Relaxed point defects in Ba2BiTaO6 (R-3)

Each is one defect in a periodic cell, named by the atoms that it adds and removes. Nearby atoms may have rearranged, and its site needn't be the most stable one. Unless it was free, the lattice is the bulk crystal's, which may come from another functional.

One O vacancy (Ba12Bi6O35Ta6, charge +2), loosely relaxed in r2SCAN+rVV10:
59
Lattice="0 3.5086 9.766 0 10.5258 0 -9.1156 5.2629 0" pbc="T T T"
Bi -3.033 5.252 0.019
Bi -0.007 0.059 0.076
O -1.405 3.81 1.062
O -7.865 9.353 1.122
Ba -5.984 7.04 1.237
Ba -0.002 7.118 1.194
O -4.48 9.339 1.228
Ba -3.136 12.233 1.201
O -4.799 4.498 1.316
O -1.686 9.675 1.268
O -7.6 14.669 1.283
O -2.786 7.064 1.448
O -5.879 12.395 1.36
Ta -0.068 3.575 2.469
Ta -3.022 8.767 2.459
Ta -6.085 14.031 2.455
O -1.25 2.217 3.199
O -7.711 7.886 3.338
O -0.312 5.096 3.533
O -6.273 5.105 3.631
O -4.345 7.801 3.594
O -3.327 10.395 3.554
O -7.417 13.061 3.586
O -4.601 13.404 3.62
Ba -3.165 5.306 3.732
O -1.529 8.247 3.68
Ba -6.022 10.55 3.706
Ba -9.055 15.758 3.762
Bi -6.095 7.031 4.906
Bi -0.009 7.058 4.917
Bi -3.013 12.279 4.86
O -4.567 5.855 6.124
Ba -3.064 8.806 6.116
O -7.533 11.069 6.091
O -4.713 11.487 6.129
Ba -6.005 14.015 6.084
Ba -0.026 3.545 6.229
O -1.769 6.296 6.207
O -5.786 8.905 6.241
O -2.811 14.208 6.155
O -1.487 11.2 6.268
O -8.854 14.22 6.273
O -7.851 16.882 6.265
Ta -3.059 5.284 7.331
Ta -6.062 10.542 7.328
Ta -9.088 15.817 7.363
O -6.285 12.238 8.316
O -3.348 6.902 8.42
O -4.37 14.785 8.447
O -1.544 4.637 8.476
Ba -0.012 7.064 8.479
O -7.395 9.602 8.475
O -4.564 9.964 8.538
Ba -6.094 7.066 8.579
O -1.265 9.693 8.576
Ba -3.013 12.305 8.558
O -0.166 12.4 8.581
O -7.626 15.305 8.577
Bi -6.084 14.017 9.751

One O vacancy (Ba12Bi6O35Ta6, charge +1, atomic moments summing to 0.7 μB), relaxed in r2SCAN+rVV10:
59
Lattice="0 3.5086 9.766 0 10.5258 0 -9.1156 5.2629 0" pbc="T T T"
Bi -3.03 5.252 0.005
Bi -9.1 5.462 0.163
O -1.446 3.82 1.088
O -7.88 9.481 1.146
Ba -5.99 7.052 1.238
O -4.475 9.307 1.213
Ba -3.139 12.25 1.214
Ba -9.093 12.388 1.16
O -4.828 4.532 1.296
O -1.711 9.775 1.33
O -5.882 12.431 1.339
O -7.617 14.671 1.329
O -2.697 7.107 1.415
Ta -0.068 3.553 2.46
Ta -3.016 8.781 2.462
Ta -6.079 14.048 2.46
O -1.258 2.255 3.3
O -7.664 7.998 3.399
O -0.343 5.071 3.504
O -6.29 5.136 3.614
O -4.328 7.772 3.574
O -3.392 10.411 3.552
O -7.363 13.043 3.611
O -4.563 13.46 3.602
Ba -3.129 5.312 3.721
O -1.537 8.277 3.7
Ba -6.072 10.531 3.7
Ba -9.067 15.752 3.767
Bi -6.091 7.016 4.902
Bi -0.005 7.07 4.919
Bi -3.02 12.266 4.867
O -4.557 5.809 6.107
Ba -3.068 8.791 6.116
O -7.565 11.038 6.13
O -1.505 11.048 6.148
O -4.76 11.499 6.114
Ba -6.039 14.029 6.093
O -1.782 6.316 6.205
O -8.815 14.118 6.22
O -2.737 14.189 6.218
O -7.859 16.798 6.174
Ba -0.001 3.516 6.271
O -5.811 8.885 6.295
Ta -3.055 5.298 7.34
Ta -0.001 10.539 7.348
Ta -6.048 10.552 7.339
O -6.286 12.256 8.326
O -3.417 6.933 8.405
O -1.55 4.761 8.527
O -1.271 9.506 8.476
O -4.518 10.024 8.523
O -0.25 12.137 8.451
Ba -9.102 12.337 8.487
O -4.346 14.78 8.456
O -7.593 15.222 8.5
Ba -6.142 7.065 8.592
O -7.323 9.64 8.56
Ba -2.98 12.329 8.578
Bi -6.081 14.018 9.746

One Ba vacancy (Ba11Bi6O36Ta6, charge -2), loosely relaxed in r2SCAN+rVV10:
59
Lattice="0 3.5086 9.766 0 10.5258 0 -9.1156 5.2629 0" pbc="T T T"
Bi -6.122 10.555 0.001
Bi -0.011 10.5 0.074
O -1.974 9.708 1.146
O -7.395 14.5 1.143
Ba -6.078 6.927 1.209
Ba -0.042 7.089 1.241
O -8.796 7.417 1.156
Ba -2.984 12.319 1.216
O -1.545 4.185 1.279
O -4.67 4.402 1.254
O -2.918 7.066 1.335
O -4.715 9.21 1.31
O -7.849 9.996 1.357
O -5.641 12.297 1.373
Ta -9.105 8.832 2.433
Ta -3.107 8.76 2.417
Ta -6.021 13.986 2.42
O -6.044 5.077 3.514
O -0.249 5.285 3.542
O -3.408 10.345 3.536
O -1.334 2.71 3.562
Ba -3.045 5.258 3.637
O -4.434 7.751 3.62
O -1.704 8.042 3.583
O -7.611 8.309 3.597
Ba -6.084 10.526 3.644
O -7.231 12.981 3.585
O -4.446 13.363 3.602
Bi -6.181 6.972 4.833
Bi -2.941 12.215 4.83
Bi -9.114 12.363 4.829
Ba -3.077 8.723 5.993
Ba -6.031 14.022 6.036
Ba -0.021 3.514 6.101
O -1.716 6.235 6.138
O -7.641 11.025 6.054
O -4.844 11.541 6.135
O -4.526 5.841 6.159
O -5.786 8.862 6.184
O -2.798 14.115 6.176
O -1.624 10.997 6.431
O -7.84 16.931 6.382
O -8.717 14.139 6.469
Ta -3.016 5.23 7.301
Ta -6.132 10.529 7.274
Ta -9.088 15.805 7.375
O -6.471 12.158 8.332
O -1.456 4.624 8.441
O -3.209 6.829 8.426
O -7.446 9.474 8.402
Ba -0.036 7.016 8.546
Ba -6.028 7.056 8.522
O -4.688 10.007 8.509
Ba -3.066 12.266 8.537
O -0.335 12.263 8.537
O -4.247 14.754 8.464
O -1.089 9.556 8.719
O -7.55 15.439 8.657
Bi -3.004 8.792 9.733

One Bi vacancy (Ba12Bi5O36Ta6, charge -3), loosely relaxed in r2SCAN+rVV10:
59
Lattice="0 3.5086 9.766 0 10.5258 0 -9.1156 5.2629 0" pbc="T T T"
Bi -3.018 5.271 0.006
Ba -6.267 6.893 1.139
Ba -0.017 7.187 1.132
Ba -2.842 12.193 1.139
O -7.969 9.921 1.228
O -1.622 4.051 1.29
O -4.782 4.595 1.34
O -8.885 7.249 1.293
O -4.639 9.116 1.298
O -1.852 9.718 1.304
O -7.504 14.559 1.31
O -2.706 7.05 1.409
O -5.628 12.412 1.361
Ta 0 3.53 2.434
Ta -3.068 8.748 2.432
Ta -6.042 14.019 2.43
Ba -9.114 15.795 3.317
O -7.534 8.289 3.494
O -3.399 10.382 3.528
O -1.236 2.457 3.567
O -6.386 5.143 3.571
O -0.338 5.165 3.554
O -1.503 8.283 3.64
O -7.286 12.966 3.593
Ba -3.026 5.265 3.686
O -4.243 7.69 3.711
Ba -6.079 10.529 3.682
O -4.51 13.555 3.69
Bi -6.081 6.998 4.883
Bi -0.001 7.017 4.886
Bi -3.036 12.3 4.887
O -4.604 5.743 6.077
Ba -3.037 8.768 6.087
O -7.616 11.014 6.13
O -4.877 11.609 6.056
Ba -6.091 14.033 6.085
O -1.829 6.332 6.179
O -5.717 8.916 6.241
O -8.781 14.136 6.213
O -2.73 14.154 6.198
O -7.882 16.842 6.204
O -1.585 11.011 6.281
Ba -0.002 3.505 6.452
Ta -3.075 5.278 7.339
Ta -0.002 10.505 7.338
Ta -6.049 10.55 7.337
O -3.49 6.886 8.407
O -6.41 12.248 8.36
O -4.335 14.702 8.428
O -1.614 4.736 8.46
O -1.147 9.375 8.542
O -7.263 9.579 8.466
O -4.477 10.182 8.47
O -0.229 12.049 8.479
O -7.494 15.245 8.478
Ba -6.275 7.104 8.632
Ba -9.1 12.108 8.638
Ba -2.849 12.405 8.633
Bi -6.099 14.026 9.763

One interstitial O atom (Ba12Bi6O37Ta6, charge -2), loosely relaxed in r2SCAN+rVV10:
61
Lattice="0 3.5086 9.766 0 10.5258 0 -9.1156 5.2629 0" pbc="T T T"
Bi -0.157 10.422 0.059
Bi -3.103 5.584 0.273
O -2.213 7.614 0.716
O -5.013 4.335 1.073
O -7.919 9.591 1.134
Ba -6.272 6.968 1.177
O -4.638 9.225 1.247
Ba -8.972 12.148 1.228
Ba -3.092 12.343 1.217
O -1.886 9.996 1.319
O -1.596 4.145 1.446
O -9.061 7.069 1.392
O -5.927 12.251 1.443
O -7.74 14.47 1.379
O -3.891 6.657 2.137
Ta -3.078 8.57 2.324
Ta -6.095 14.016 2.431
Ta -0.02 3.47 2.456
O -1.512 8.092 3.427
O -3.191 10.535 3.395
O -6.414 5.091 3.511
O -0.097 5.145 3.525
O -7.543 8.185 3.522
O -4.515 13.525 3.54
Ba -0.091 10.468 3.649
Ba -5.993 10.459 3.657
O -7.269 12.966 3.725
O -1.204 2.563 3.759
Ba -2.89 5.131 3.895
O -4.284 8.291 3.953
Bi -5.998 7.02 4.816
Bi -3.044 12.158 4.829
Bi -9.059 12.266 4.876
Ba -9.1 8.7 6.108
O -1.535 10.949 6.084
O -7.658 10.977 6.139
O -4.861 11.394 6.064
Ba -6.054 14.032 6.05
O -7.847 16.759 6.07
O -4.572 5.783 6.173
O -1.775 6.26 6.197
Ba -3.075 8.735 6.238
O -8.747 14.127 6.212
O -2.78 14.164 6.298
O -5.932 8.763 6.355
Ta -6.132 10.498 7.33
Ta -9.103 15.763 7.312
Ta -3.045 5.306 7.386
O -6.395 12.24 8.248
O -0.311 12.222 8.235
O -3.307 6.927 8.425
O -1.198 9.451 8.434
Ba -3.08 12.353 8.418
O -1.531 4.734 8.546
Ba -6.065 7.041 8.524
O -4.58 10.072 8.514
O -7.573 15.334 8.495
Ba -0.08 7.015 8.557
O -7.354 9.604 8.577
O -4.317 14.82 8.556
Bi -6.074 13.99 9.753

One interstitial O atom (Ba12Bi6O37Ta6, charge -1, atomic moments summing to 0.9 μB), loosely relaxed in r2SCAN+rVV10:
61
Lattice="0 3.5086 9.766 0 10.5258 0 -9.1156 5.2629 0" pbc="T T T"
Bi -0.149 10.436 0.058
Bi -3.079 5.606 0.267
O -2.171 7.678 0.692
O -4.935 4.325 1.114
Ba -6.26 6.98 1.183
O -4.574 9.251 1.189
O -7.868 9.583 1.179
Ba -3.108 12.371 1.192
Ba -8.948 12.156 1.251
O -7.69 14.511 1.346
O -1.558 4.149 1.396
O -9.034 7.076 1.354
O -1.828 10.068 1.478
O -5.926 12.263 1.453
O -3.863 6.707 2.151
Ta -3.033 8.591 2.291
Ta -0.02 3.459 2.446
Ta -6.087 14.023 2.432
O -6.391 5.11 3.529
O -0.089 5.128 3.52
O -1.536 8.039 3.461
O -3.292 10.326 3.54
O -7.582 8.129 3.567
O -4.539 13.493 3.574
O -1.258 2.556 3.701
Ba -6.08 10.489 3.663
Ba -0.074 10.456 3.662
O -7.321 13.006 3.69
Ba -2.903 5.113 3.86
O -4.359 8.358 3.893
Bi -6.058 6.976 4.842
Bi -3.058 12.182 4.855
Bi -9.089 12.267 4.879
O -7.781 16.761 6.048
Ba -0.002 3.448 6.099
O -7.627 10.979 6.129
O -1.51 10.996 6.067
O -4.834 11.392 6.093
Ba -6.062 14.016 6.055
O -4.584 5.789 6.166
O -1.79 6.222 6.173
Ba -3.062 8.763 6.22
O -8.767 14.142 6.192
O -2.821 14.116 6.26
O -5.932 8.746 6.358
Ta -6.138 10.491 7.338
Ta -9.111 15.76 7.318
Ta -3.06 5.301 7.374
O -0.278 12.236 8.19
O -6.382 12.226 8.27
O -3.288 6.922 8.417
O -1.216 9.472 8.421
Ba -3.102 12.354 8.392
O -1.555 4.703 8.528
O -4.581 10.029 8.516
O -4.33 14.824 8.537
O -7.586 15.326 8.484
Ba -0.074 6.989 8.572
Ba -6.072 7.054 8.565
O -7.372 9.61 8.584
Bi -6.063 13.991 9.752

One interstitial Ba atom (Ba13Bi6O36Ta6, charge +2), loosely relaxed in r2SCAN+rVV10:
61
Lattice="0 3.5086 9.766 0 10.5258 0 -9.1156 5.2629 0" pbc="T T T"
Ba -5.032 7.569 0.26
O -5.599 12.532 1.025
O -2.579 7.358 1.082
O -4.081 9.776 1.155
Ba -2.89 12.232 1.223
Ba -9.064 12.255 1.233
O -0.129 1.995 1.321
O -7.564 14.523 1.311
O -1.657 4.334 1.408
O -4.892 4.752 1.433
O -7.906 9.669 1.416
O -1.381 9.802 1.475
Ba -6.939 6.402 2.087
Ta -2.876 8.795 2.408
Ta -0.144 3.56 2.52
Ta -6.034 13.842 2.454
O -4.452 7.833 3.111
O -7.241 12.565 3.262
Ba -5.997 10.237 3.448
O -4.396 13.341 3.415
O -1.503 2.497 3.641
Ba -3.115 5.319 3.635
O -0.428 5.123 3.712
O -1.59 8.032 3.672
O -3.108 10.333 3.694
O -7.899 8.131 3.761
O -6.497 15.212 3.811
Ba -0.244 10.437 3.934
Bi -8.991 12.164 4.9
Bi -3.204 12.257 4.872
Bi -6.078 7.011 5.069
O -5.402 11.621 5.558
Ba -0.156 3.375 6.038
Ba -2.931 8.753 6.097
O -5.874 8.852 6.091
Ba -6.009 14.157 6.15
O -2.972 14.341 6.064
O -1.668 6.327 6.238
O -8.768 14.238 6.227
O -4.458 6.215 6.279
O -1.35 11.178 6.294
O -7.95 10.832 6.38
O -7.677 16.865 6.353
Ta -6.101 10.605 7.055
Ta -2.96 5.332 7.306
Ta -9.025 15.735 7.418
O -4.251 10.313 7.78
O -6.235 12.313 8.079
Ba -2.74 12.515 8.331
O -1.557 4.468 8.391
O -4.393 14.893 8.358
O -3.039 6.829 8.63
Ba -5.969 7.132 8.64
O -1.091 9.373 8.562
O -0.189 12.113 8.599
Ba -8.981 12.16 8.596
O -7.454 15.293 8.558
O -6.889 9.695 8.712
Bi -2.914 8.722 9.735
Bi -5.968 14.206 9.701
Bi -9.035 19.222 9.742

One interstitial Ta atom (Ba12Bi6O36Ta7, charge +5), loosely relaxed in r2SCAN+rVV10:
61
Lattice="0 3.5086 9.766 0 10.5258 0 -9.1156 5.2629 0" pbc="T T T"
Ta -4.165 6.845 1.113
O -4.43 8.844 1.075
O -1.621 4.216 1.239
O -2.344 7.179 1.174
O -7.883 9.635 1.247
Ba -8.844 12.249 1.171
Ba -3.077 12.37 1.249
O -5.751 12.79 1.207
O -0.216 1.941 1.293
Ba -6.911 7.041 1.29
O -1.89 9.986 1.418
O -7.531 14.893 1.394
O -4.74 5.052 1.588
Ta -0.137 3.595 2.48
Ta -6.111 14.119 2.537
Ta -2.926 8.938 2.56
O -4.271 7.385 3.049
O -0.214 5.279 3.467
O -7.382 13.041 3.506
O -1.472 2.732 3.633
O -7.821 8.101 3.589
O -3.707 10.213 3.642
Ba -6.311 10.525 3.623
O -4.582 13.514 3.643
O -1.6 8.276 3.735
Ba -9.084 15.91 3.741
O -6.406 5.192 3.803
Ba -2.934 5.16 3.824
Bi -6.004 6.997 4.924
Bi -9.093 12.337 4.925
Bi -3.098 12.288 4.884
O -8.699 14.309 6.007
Ba -0.014 3.483 6.095
O -4.51 5.893 6.127
Ba -2.966 8.838 6.058
O -7.435 11.029 6.051
Ba -6.018 14.034 6.118
O -2.86 14.109 6.12
O -1.744 6.262 6.243
O -1.357 11.217 6.183
O -7.651 16.898 6.271
O -4.619 11.479 6.46
O -5.55 8.872 6.658
Ta -3.048 5.179 7.279
Ta -8.968 15.785 7.266
Ta -6.09 10.563 7.371
O -1.123 9.251 8.227
O -1.565 4.457 8.354
O -6.46 12.325 8.367
Ba -2.923 12.375 8.391
O -4.378 14.724 8.379
O -7.516 9.666 8.494
Ba -9.055 12.081 8.484
O -7.493 15.128 8.478
O -3.249 6.685 8.596
Ba -6.116 7.056 8.604
O -0.182 11.984 8.575
O -4.824 10.302 9.073
Bi -2.687 8.517 9.424
Bi -0.113 13.947 9.719
Bi -6.048 13.968 9.686

One interstitial Ta atom (Ba12Bi6O36Ta7, charge +4, atomic moments summing to 0.8 μB), loosely relaxed in r2SCAN+rVV10:
61
Lattice="0 3.5086 9.766 0 10.5258 0 -9.1156 5.2629 0" pbc="T T T"
O -4.383 8.705 0.948
Ta -4.064 6.644 0.998
Ba -8.829 12.256 1.122
O -2.282 7.186 1.195
O -7.906 9.659 1.235
O -0.178 1.965 1.291
O -1.679 4.196 1.291
Ba -6.824 7.123 1.313
O -5.855 12.704 1.29
O -1.925 10 1.439
Ba -3.121 12.381 1.368
O -7.514 14.93 1.373
O -4.74 4.91 1.538
Ta -0.139 3.615 2.472
Ta -2.987 8.863 2.485
Ta -6.139 14.137 2.54
O -4.266 7.261 2.933
O -0.227 5.289 3.47
O -1.46 2.71 3.635
O -7.809 8.136 3.586
O -3.819 10.129 3.569
Ba -6.366 10.612 3.634
O -7.474 13.142 3.561
O -4.62 13.491 3.674
Ba -9.088 15.905 3.743
O -6.396 5.21 3.764
Ba -2.941 5.151 3.848
O -1.674 8.295 3.765
Bi -5.971 7.007 4.9
Bi -0.072 7.115 4.931
Bi -3.078 12.321 4.909
Ba -3.037 8.953 6.01
O -4.533 5.829 6.117
Ba -9.081 8.735 6.121
O -7.448 11.122 6.085
Ba -6.045 14.031 6.112
O -2.779 14.115 6.104
O -8.777 14.25 6.106
O -7.616 16.863 6.148
O -1.341 11.209 6.189
O -1.854 6.428 6.394
O -4.596 11.456 6.471
O -5.671 8.879 6.586
Ta -3.096 5.201 7.346
Ta -8.92 15.821 7.291
Ta -6.093 10.581 7.37
O -4.352 14.468 8.271
O -1.546 4.526 8.351
Ba -8.962 12.148 8.448
O -6.41 12.293 8.422
Ba -2.821 12.309 8.406
O -7.351 15.162 8.413
O -9.081 17.45 8.414
O -0.954 9.614 8.536
O -7.53 9.735 8.532
Ba -6.181 7.145 8.652
O -3.6 6.442 8.766
O -4.78 10.138 8.979
Bi -2.584 8.351 9.29
Bi -5.949 13.977 9.675
Bi -0.12 14.045 9.752

One interstitial Bi atom (Ba12Bi7O36Ta6, charge +5), loosely relaxed in r2SCAN+rVV10:
61
Lattice="0 3.5086 9.766 0 10.5258 0 -9.1156 5.2629 0" pbc="T T T"
Bi -3.123 5.251 0.057
Bi -6.277 10.706 0.053
O -3.054 7.482 0.983
Ba -6.063 7.111 1.149
O -8.923 7.108 1.227
O -4.709 4.454 1.347
Ba -0.18 7.056 1.278
O -7.816 9.732 1.324
Ba -3.077 12.415 1.305
O -1.473 4.157 1.354
O -4.717 9.675 1.398
O -1.814 9.91 1.395
O -5.927 12.424 1.409
O -7.55 14.755 1.376
Ta -0.018 3.518 2.448
Ta -3.106 8.857 2.394
Ta -6.108 14.041 2.441
O -4.559 7.757 3.478
O -1.765 7.958 3.454
Ba -0.001 10.535 3.517
O -1.314 2.504 3.554
O -0.084 5.098 3.636
O -7.615 7.9 3.598
O -3.323 10.411 3.626
O -4.449 13.376 3.607
O -6.194 5.218 3.666
Ba -2.991 5.259 3.692
Ba -6.122 10.507 3.672
O -7.284 13.157 3.701
Bi -6.086 7.003 4.769
Bi -3.042 12.27 4.797
Bi -9.01 12.295 4.971
Ba -3.229 8.448 5.755
O -4.536 6.083 5.94
O -1.162 10.331 5.901
O -6.021 8.691 5.998
Ba -5.761 14.01 5.999
Ba -0.015 3.543 6.061
O -7.605 11.058 6.082
O -4.787 11.305 6.061
O -7.569 16.708 6.125
O -1.668 6.194 6.151
O -3.004 14.26 6.276
O -8.231 13.907 6.713
Ta -3.025 5.396 7.32
Ta -6.1 10.568 7.299
Ta -8.679 15.631 7.273
Bi -2.381 10.828 7.537
O -0.737 12.105 7.932
O -3.161 7.122 8.305
O -7.499 9.576 8.377
O -4.704 9.668 8.366
O -6.177 12.087 8.406
O -4.563 15.286 8.414
Ba -5.938 7.178 8.492
O -1.079 9.451 8.485
O -1.716 4.723 8.591
Ba -0.032 6.928 8.608
O -7.702 15.777 8.879
Ba -3.373 13.131 8.983
Bi -9.087 8.805 9.735

One interstitial Bi atom (Ba12Bi7O36Ta6, charge +3), loosely relaxed in r2SCAN+rVV10:
61
Lattice="0 3.5086 9.766 0 10.5258 0 -9.1156 5.2629 0" pbc="T T T"
Bi -8.99 5.243 0.026
Bi -2.976 5.179 0.026
O -4.136 9.55 0.957
O -2.666 7.291 1.052
O -5.718 12.506 1.134
Ba -2.942 12.206 1.218
Ba -9.08 12.284 1.224
O -1.681 4.192 1.34
O -1.414 9.751 1.321
O -0.1 1.887 1.416
O -4.838 4.65 1.414
O -7.971 9.656 1.373
O -7.595 14.667 1.414
Ba -6.743 6.597 2.036
Ta -2.907 8.751 2.384
Ta -0.158 3.548 2.528
Ta -6.051 13.909 2.496
O -4.392 7.869 3.22
Ba -6.024 10.314 3.365
O -7.309 12.719 3.379
O -3.141 10.404 3.464
O -4.464 13.337 3.493
O -0.459 5.146 3.638
O -1.525 8.051 3.595
O -1.541 2.523 3.673
Ba -3.139 5.274 3.677
O -7.897 8.207 3.769
Ba -0.174 10.467 3.819
O -6.359 15.371 3.822
Bi -9.07 12.185 4.906
Bi -3.186 12.241 4.876
Bi -6.085 6.996 5.075
O -5.456 11.521 5.589
Ba -0.178 3.343 6.028
O -1.774 6.314 6.143
Ba -2.924 8.763 6.127
Ba -6.043 14.126 6.132
O -2.961 14.248 6.127
O -4.535 6.055 6.209
O -8.856 14.211 6.153
O -5.843 8.781 6.349
O -1.352 11.205 6.253
O -7.69 16.801 6.275
O -7.988 10.82 6.586
Ta -6.173 10.54 7.037
Ta -3.003 5.323 7.308
Ta -9.051 15.722 7.383
O -4.137 10.459 7.871
O -6.054 12.278 8.23
O -1.569 4.593 8.427
Ba -2.58 12.606 8.383
O -4.416 14.937 8.415
O -7.46 15.158 8.438
O -3.145 6.909 8.49
O -1.133 9.427 8.534
O -0.029 12.106 8.567
Ba -6.03 7.053 8.655
Ba -9.067 12.232 8.66
O -6.648 9.762 8.903
Bi -4.955 11.059 9.698
Bi -6.004 14.177 9.712

One interstitial Bi atom (Ba12Bi7O36Ta6, charge +2, atomic moments summing to 0.8 μB), loosely relaxed in r2SCAN+rVV10:
61
Lattice="0 3.5086 9.766 0 10.5258 0 -9.1156 5.2629 0" pbc="T T T"
Bi -3.029 5.227 0.038
O -4.102 9.569 1.098
O -5.662 12.519 1.064
Ba -2.934 12.197 1.214
Ba -9.094 12.286 1.241
O -1.385 9.678 1.322
O -7.563 14.616 1.343
O -0.143 1.91 1.398
O -1.721 4.225 1.362
O -4.82 4.651 1.396
O -2.644 7.129 1.404
O -8.019 9.7 1.38
Ba -6.791 6.546 1.961
Ta -2.871 8.739 2.449
Ta -0.187 3.554 2.52
Ta -6.049 13.877 2.466
O -7.294 12.661 3.294
Ba -6.028 10.256 3.351
O -4.438 13.306 3.438
O -4.317 7.968 3.475
O -3.055 10.449 3.529
O -1.557 2.534 3.692
O -0.459 5.127 3.685
Ba -3.128 5.272 3.656
O -7.906 8.159 3.724
O -1.45 8.152 3.711
Ba -0.169 10.501 3.838
O -6.362 15.303 3.798
Bi -9.015 12.159 4.934
Bi -3.215 12.227 4.854
Bi -6.088 6.974 5.022
O -5.574 11.576 5.502
Ba -0.134 3.377 6.006
Ba -2.92 8.723 6.059
O -2.989 14.306 6.111
O -1.73 6.308 6.184
O -6.1 8.799 6.18
O -1.319 11.19 6.225
Ba -6.027 14.143 6.155
O -8.818 14.164 6.231
O -4.516 6.17 6.267
O -7.664 16.754 6.275
O -8.027 10.876 6.647
Ta -6.137 10.539 7.003
Ta -2.996 5.337 7.319
Ta -9.044 15.718 7.376
O -4.233 10.33 7.601
O -6.003 12.321 8.175
Ba -2.624 12.538 8.256
O -1.586 4.528 8.429
O -4.424 14.928 8.405
O -0.043 12.147 8.523
O -7.469 15.199 8.508
O -3.084 6.877 8.577
Ba -6.015 7.088 8.623
O -1.137 9.499 8.576
Ba -9.084 12.247 8.67
O -6.628 9.771 8.868
Bi -4.936 11.164 9.705
Bi -6.008 14.19 9.709
Bi -9.022 8.732 9.759

O in place of one Ba atom (Ba11Bi6O37Ta6, charge -2), loosely relaxed in r2SCAN+rVV10:
60
Lattice="0 3.5086 9.766 0 10.5258 0 -9.1156 5.2629 0" pbc="T T T"
Bi -2.978 5.331 0.03
Bi -0.109 10.482 0.1
O -2.145 9.875 0.948
O -1.508 4.225 1.239
Ba -6.148 6.94 1.215
O -8.875 7.379 1.211
O -4.648 9.143 1.151
Ba -9.067 12.276 1.194
Ba -3.011 12.399 1.189
O -7.375 14.506 1.169
O -4.638 4.407 1.293
O -7.793 9.896 1.348
O -2.713 7.085 1.44
O -5.659 12.304 1.391
Ta -3.116 8.822 2.345
Ta -6.017 13.998 2.443
Ta -9.11 8.842 2.452
O -1.126 8.728 3.101
O -4.61 7.854 3.444
O -6.052 5.093 3.531
O -0.229 5.331 3.507
O -3.432 10.408 3.452
O -1.389 2.787 3.56
Ba -6.077 10.503 3.648
O -4.423 13.391 3.621
Ba -3.039 5.261 3.66
O -7.681 8.308 3.667
O -7.158 12.975 3.652
O -2.081 7.943 3.946
Bi -6.147 7.015 4.821
Bi -2.95 12.221 4.801
Bi -9.026 12.374 4.869
O -7.65 11.076 6.003
Ba -5.957 14.062 6.038
Ba -0.025 3.529 6.126
O -4.409 5.958 6.092
O -4.826 11.523 6.118
O -1.598 6.228 6.234
Ba -3.125 8.799 6.188
O -5.816 8.902 6.185
O -2.812 14.155 6.194
O -1.568 11.007 6.388
O -7.805 16.947 6.408
O -8.633 14.139 6.463
Ta -2.98 5.288 7.298
Ta -6.145 10.56 7.287
Ta -9.062 15.803 7.356
O -6.466 12.238 8.26
O -3.191 6.902 8.435
O -7.487 9.566 8.388
O -4.319 14.867 8.407
O -1.49 4.631 8.499
Ba -6.033 7.096 8.543
O -4.724 10.047 8.521
O -0.343 12.244 8.547
Ba -3.085 12.327 8.466
Ba -0.025 7.005 8.562
O -1.117 9.516 8.639
O -7.544 15.447 8.676
Bi -6.087 14.081 9.747

O in place of one Ba atom (Ba11Bi6O37Ta6, charge -4), loosely relaxed in r2SCAN+rVV10:
60
Lattice="0 3.5086 9.766 0 10.5258 0 -9.1156 5.2629 0" pbc="T T T"
Bi -3.019 5.369 0.023
Bi -6.134 10.576 0.003
Bi -0.098 10.446 0.162
O -1.848 9.18 0.879
Ba -3.093 12.449 1.007
O -4.791 4.388 1.138
Ba -5.983 7.043 1.218
Ba -0.108 7.061 1.245
O -8.847 7.421 1.181
O -7.497 14.478 1.234
O -7.846 9.972 1.277
O -1.533 4.244 1.387
O -3.12 7.045 1.381
O -4.605 9.492 1.449
O -5.773 12.291 1.353
Ta -9.069 8.834 2.444
Ta -6.019 13.987 2.412
Ta -3.01 8.965 2.519
O -2.067 10.827 2.694
O -4.366 13.272 3.42
O -4.407 7.595 3.514
O -7.486 8.308 3.487
O -5.934 5.022 3.56
Ba -2.991 5.265 3.65
O -0.066 5.359 3.553
O -1.676 7.972 3.552
O -1.16 2.853 3.748
Ba -6.15 10.577 3.672
O -7.174 13.036 3.693
O -3.768 9.92 4.139
Bi -2.763 11.899 4.504
Bi -6.078 7.014 4.777
Bi -9.091 12.406 4.867
Ba -5.886 14.028 5.968
Ba -0.01 3.486 6.15
O -4.479 5.893 6.139
O -1.664 6.225 6.143
Ba -3.109 8.638 6.191
O -5.899 8.84 6.221
O -7.702 11.061 6.187
O -4.946 11.587 6.205
O -2.796 14.137 6.198
O -1.52 10.896 6.289
O -7.766 16.832 6.338
O -8.553 14.086 6.586
Ta -2.983 5.207 7.267
Ta -6.145 10.523 7.302
Ta -9.03 15.799 7.361
O -3.184 6.858 8.391
O -4.581 9.922 8.405
Ba -3.033 12.254 8.361
O -0.27 12.337 8.376
O -1.473 4.647 8.487
Ba -6.07 7.103 8.518
O -7.416 9.448 8.498
O -4.266 14.806 8.451
Ba -0.016 6.988 8.575
O -6.422 12.012 8.567
O -1.156 9.598 8.662
O -7.597 15.501 8.759
